Relaxed structures from a DFT study of CH2CHCH adsorbed on Ru(0001)

They can include metastable forms and reference structures, such as a clean host or a free molecule. Learned potentials proposed many of the starting structures, and made any amorphous part.

A slab (C3H4Ru64), relaxed in rev-vdW-DF2 with the first 32 atoms held:
71
Lattice="10.8425 0 0 -5.4212 9.3898 0 0 0 22.5" pbc="T T F"
Ru 0 1.565 6
Ru 2.711 1.565 6
Ru 5.421 1.565 6
Ru 8.132 1.565 6
Ru -1.355 3.912 6
Ru 1.355 3.912 6
Ru 4.066 3.912 6
Ru 6.777 3.912 6
Ru -2.711 6.26 6
Ru 0 6.26 6
Ru 2.711 6.26 6
Ru 5.421 6.26 6
Ru -4.066 8.607 6
Ru -1.355 8.607 6
Ru 1.355 8.607 6
Ru 4.066 8.607 6
Ru 1.355 0.783 8.138
Ru 4.066 0.783 8.138
Ru 6.777 0.783 8.138
Ru 9.487 0.783 8.138
Ru 0 3.13 8.138
Ru 2.711 3.13 8.138
Ru 5.421 3.13 8.138
Ru 8.132 3.13 8.138
Ru -1.355 5.477 8.138
Ru 1.355 5.477 8.138
Ru 4.066 5.477 8.138
Ru 6.777 5.477 8.138
Ru -2.711 7.825 8.138
Ru 0 7.825 8.138
Ru 2.711 7.825 8.138
Ru 5.421 7.825 8.138
Ru 6.784 3.912 10.243
Ru 0.005 1.565 10.27
Ru 2.719 1.558 10.265
Ru 5.423 1.567 10.279
Ru 8.136 1.561 10.265
Ru -1.342 3.904 10.253
Ru 1.361 3.904 10.277
Ru 4.071 3.907 10.278
Ru -2.713 6.257 10.278
Ru 0.017 6.264 10.264
Ru 2.709 6.254 10.271
Ru 5.43 6.258 10.255
Ru -4.06 8.598 10.268
Ru -1.349 8.602 10.268
Ru 1.357 8.604 10.276
Ru 4.075 8.605 10.274
Ru 6.783 0.739 12.327
Ru 1.361 0.776 12.325
Ru 4.062 0.774 12.331
Ru 9.489 0.754 12.327
Ru 0.027 3.116 12.344
Ru 2.709 3.125 12.326
Ru 1.383 5.479 12.327
Ru 4.033 5.499 12.32
Ru -2.722 7.822 12.334
Ru 0 7.825 12.327
Ru 2.715 7.83 12.327
Ru 5.435 7.809 12.334
Ru 5.386 3.097 12.367
Ru 8.16 3.092 12.414
Ru -1.327 5.5 12.356
Ru 6.757 5.54 12.399
C 6.769 4.071 13.835
C -1.617 4.091 14.179
H 5.79 3.654 14.275
H -1.57 5.24 14.275
C 7.923 3.55 14.51
H -0.759 3.646 14.708
H 7.835 2.744 15.246

A slab (C3H4Ru64), relaxed in rev-vdW-DF2 with the first 32 atoms held:
71
Lattice="10.8425 0 0 -5.4212 9.3898 0 0 0 22.5" pbc="T T F"
Ru 0 1.565 6
Ru 2.711 1.565 6
Ru 5.421 1.565 6
Ru 8.132 1.565 6
Ru -1.355 3.912 6
Ru 1.355 3.912 6
Ru 4.066 3.912 6
Ru 6.777 3.912 6
Ru -2.711 6.26 6
Ru 0 6.26 6
Ru 2.711 6.26 6
Ru 5.421 6.26 6
Ru -4.066 8.607 6
Ru -1.355 8.607 6
Ru 1.355 8.607 6
Ru 4.066 8.607 6
Ru 1.355 0.783 8.138
Ru 4.066 0.783 8.138
Ru 6.777 0.783 8.138
Ru 9.487 0.783 8.138
Ru 0 3.13 8.138
Ru 2.711 3.13 8.138
Ru 5.421 3.13 8.138
Ru 8.132 3.13 8.138
Ru -1.355 5.477 8.138
Ru 1.355 5.477 8.138
Ru 4.066 5.477 8.138
Ru 6.777 5.477 8.138
Ru -2.711 7.825 8.138
Ru 0 7.825 8.138
Ru 2.711 7.825 8.138
Ru 5.421 7.825 8.138
Ru 6.78 3.92 10.234
Ru 0.006 1.556 10.273
Ru 2.716 1.56 10.269
Ru 5.425 1.569 10.284
Ru 8.135 1.556 10.261
Ru -1.348 3.919 10.276
Ru 1.365 3.909 10.273
Ru 4.074 3.905 10.284
Ru -2.702 6.253 10.263
Ru 0.011 6.261 10.253
Ru 2.713 6.253 10.275
Ru 5.418 6.26 10.256
Ru -4.06 8.601 10.27
Ru -1.346 8.603 10.269
Ru 1.361 8.603 10.272
Ru 4.075 8.605 10.271
Ru 6.773 0.733 12.329
Ru 1.365 0.773 12.335
Ru 4.065 0.774 12.335
Ru 9.49 0.771 12.327
Ru 0.026 3.107 12.325
Ru 2.711 3.123 12.335
Ru 1.367 5.47 12.327
Ru 4.031 5.489 12.33
Ru -2.719 7.825 12.328
Ru 0.001 7.83 12.328
Ru 2.719 7.827 12.329
Ru 5.425 7.812 12.335
Ru 5.413 3.112 12.378
Ru 8.157 3.11 12.363
Ru -1.341 5.449 12.396
Ru 6.759 5.535 12.381
C 6.87 4.081 13.821
H 5.979 3.53 14.294
C 8.124 3.84 14.473
C -1.665 4.875 14.473
H -1.995 5.852 14.864
H -0.745 4.551 14.978
H 8.206 3.006 15.184

A slab (C3H4Ru64), relaxed in rev-vdW-DF2 with the first 32 atoms held:
71
Lattice="10.8425 0 0 -5.4212 9.3898 0 0 0 22.5" pbc="T T F"
Ru 0 1.565 6
Ru 2.711 1.565 6
Ru 5.421 1.565 6
Ru 8.132 1.565 6
Ru -1.355 3.912 6
Ru 1.355 3.912 6
Ru 4.066 3.912 6
Ru 6.777 3.912 6
Ru -2.711 6.26 6
Ru 0 6.26 6
Ru 2.711 6.26 6
Ru 5.421 6.26 6
Ru -4.066 8.607 6
Ru -1.355 8.607 6
Ru 1.355 8.607 6
Ru 4.066 8.607 6
Ru 1.355 0.783 8.138
Ru 4.066 0.783 8.138
Ru 6.777 0.783 8.138
Ru 9.487 0.783 8.138
Ru 0 3.13 8.138
Ru 2.711 3.13 8.138
Ru 5.421 3.13 8.138
Ru 8.132 3.13 8.138
Ru -1.355 5.477 8.138
Ru 1.355 5.477 8.138
Ru 4.066 5.477 8.138
Ru 6.777 5.477 8.138
Ru -2.711 7.825 8.138
Ru 0 7.825 8.138
Ru 2.711 7.825 8.138
Ru 5.421 7.825 8.138
Ru -1.356 3.912 10.233
Ru 0.002 1.572 10.268
Ru 2.722 1.564 10.267
Ru 5.43 1.556 10.275
Ru 8.136 1.568 10.265
Ru 1.353 3.908 10.271
Ru 4.081 3.909 10.28
Ru 6.783 3.906 10.275
Ru -2.699 6.258 10.273
Ru 0.005 6.251 10.266
Ru 2.72 6.253 10.268
Ru 5.425 6.257 10.283
Ru -4.059 8.592 10.26
Ru -1.355 8.607 10.265
Ru 1.369 8.602 10.263
Ru 4.074 8.604 10.269
Ru 4.101 0.759 12.327
Ru 6.781 0.777 12.326
Ru 5.45 3.119 12.335
Ru 8.143 3.138 12.323
Ru -1.341 5.46 12.328
Ru 1.355 5.517 12.327
Ru 4.074 5.475 12.328
Ru 6.792 5.465 12.331
Ru -2.68 7.799 12.326
Ru 0.004 7.826 12.326
Ru 2.689 7.8 12.328
Ru 5.412 7.805 12.348
Ru 9.462 0.748 12.371
Ru 1.38 0.762 12.391
Ru 0.036 3.15 12.399
Ru 2.736 3.157 12.363
C 1.175 2.402 13.931
C -0.082 0.262 14.175
H 9.748 0.802 14.3
H 2.016 3.006 14.392
C 1.046 1.11 14.519
H 5.292 8.687 14.706
H 1.778 0.751 15.252

A slab (C3H4Ru64), relaxed in rev-vdW-DF2 with the first 32 atoms held:
71
Lattice="10.8425 0 0 -5.4212 9.3898 0 0 0 22.5" pbc="T T F"
Ru 0 1.565 6
Ru 2.711 1.565 6
Ru 5.421 1.565 6
Ru 8.132 1.565 6
Ru -1.355 3.912 6
Ru 1.355 3.912 6
Ru 4.066 3.912 6
Ru 6.777 3.912 6
Ru -2.711 6.26 6
Ru 0 6.26 6
Ru 2.711 6.26 6
Ru 5.421 6.26 6
Ru -4.066 8.607 6
Ru -1.355 8.607 6
Ru 1.355 8.607 6
Ru 4.066 8.607 6
Ru 1.355 0.783 8.138
Ru 4.066 0.783 8.138
Ru 6.777 0.783 8.138
Ru 9.487 0.783 8.138
Ru 0 3.13 8.138
Ru 2.711 3.13 8.138
Ru 5.421 3.13 8.138
Ru 8.132 3.13 8.138
Ru -1.355 5.477 8.138
Ru 1.355 5.477 8.138
Ru 4.066 5.477 8.138
Ru 6.777 5.477 8.138
Ru -2.711 7.825 8.138
Ru 0 7.825 8.138
Ru 2.711 7.825 8.138
Ru 5.421 7.825 8.138
Ru 8.133 1.566 10.233
Ru -0.005 1.56 10.268
Ru 2.728 1.567 10.26
Ru 5.429 1.556 10.273
Ru -1.356 3.907 10.265
Ru 1.363 3.908 10.268
Ru 4.071 3.911 10.283
Ru 6.786 3.91 10.275
Ru 5.433 6.249 10.281
Ru -2.699 6.257 10.275
Ru 0.012 6.251 10.263
Ru 2.721 6.255 10.268
Ru -4.059 8.597 10.267
Ru -1.355 8.608 10.265
Ru 1.366 8.607 10.266
Ru 4.069 8.613 10.271
Ru 4.104 0.769 12.326
Ru 6.8 0.78 12.328
Ru 2.724 3.148 12.348
Ru 5.441 3.123 12.331
Ru 8.131 3.116 12.323
Ru -1.348 5.476 12.326
Ru 1.367 5.509 12.328
Ru 4.072 5.471 12.328
Ru 6.801 5.459 12.334
Ru -2.672 7.806 12.327
Ru 0.002 7.821 12.326
Ru 2.677 7.806 12.327
Ru 9.489 0.741 12.401
Ru 1.387 0.771 12.389
Ru 0.018 3.17 12.369
Ru 5.411 7.79 12.361
C 10.71 0.132 13.933
C 1.094 2.294 14.17
H 0.121 2.902 14.298
H 5.184 8.498 14.403
C 0.923 0.893 14.517
H 1.906 2.817 14.701
H 1.603 0.441 15.248

A slab (C3H4Ru64), relaxed in rev-vdW-DF2 with the first 32 atoms held:
71
Lattice="10.8425 0 0 -5.4212 9.3898 0 0 0 22.5" pbc="T T F"
Ru 0 1.565 6
Ru 2.711 1.565 6
Ru 5.421 1.565 6
Ru 8.132 1.565 6
Ru -1.355 3.912 6
Ru 1.355 3.912 6
Ru 4.066 3.912 6
Ru 6.777 3.912 6
Ru -2.711 6.26 6
Ru 0 6.26 6
Ru 2.711 6.26 6
Ru 5.421 6.26 6
Ru -4.066 8.607 6
Ru -1.355 8.607 6
Ru 1.355 8.607 6
Ru 4.066 8.607 6
Ru 1.355 0.783 8.138
Ru 4.066 0.783 8.138
Ru 6.777 0.783 8.138
Ru 9.487 0.783 8.138
Ru 0 3.13 8.138
Ru 2.711 3.13 8.138
Ru 5.421 3.13 8.138
Ru 8.132 3.13 8.138
Ru -1.355 5.477 8.138
Ru 1.355 5.477 8.138
Ru 4.066 5.477 8.138
Ru 6.777 5.477 8.138
Ru -2.711 7.825 8.138
Ru 0 7.825 8.138
Ru 2.711 7.825 8.138
Ru 5.421 7.825 8.138
Ru 2.713 1.552 10.236
Ru 0.012 1.555 10.267
Ru 5.422 1.562 10.266
Ru 8.142 1.565 10.263
Ru -1.348 3.909 10.27
Ru 1.372 3.899 10.266
Ru 4.067 3.901 10.27
Ru 6.784 3.911 10.269
Ru -2.704 6.253 10.281
Ru -0.006 6.264 10.259
Ru 2.723 6.262 10.268
Ru 5.432 6.262 10.282
Ru -4.061 8.603 10.275
Ru -1.343 8.605 10.273
Ru 1.362 8.595 10.266
Ru 4.069 8.607 10.274
Ru 1.37 0.782 12.323
Ru 4.06 0.801 12.326
Ru 6.781 0.783 12.326
Ru 9.486 0.785 12.327
Ru 5.455 3.106 12.325
Ru 8.103 3.119 12.328
Ru 6.786 5.482 12.328
Ru -2.71 7.84 12.332
Ru 5.432 7.845 12.335
Ru -0.002 7.861 12.327
Ru 2.715 7.866 12.329
Ru -0.035 3.12 12.368
Ru 2.748 3.149 12.402
Ru -1.37 5.468 12.352
Ru 1.357 5.504 12.384
Ru 4.102 5.48 12.36
C 2.664 4.511 13.935
C 0.177 4.501 14.173
H 0.137 3.355 14.3
H 3.605 4.926 14.406
C 1.478 5.05 14.516
H -0.68 4.943 14.707
H 1.534 5.868 15.243
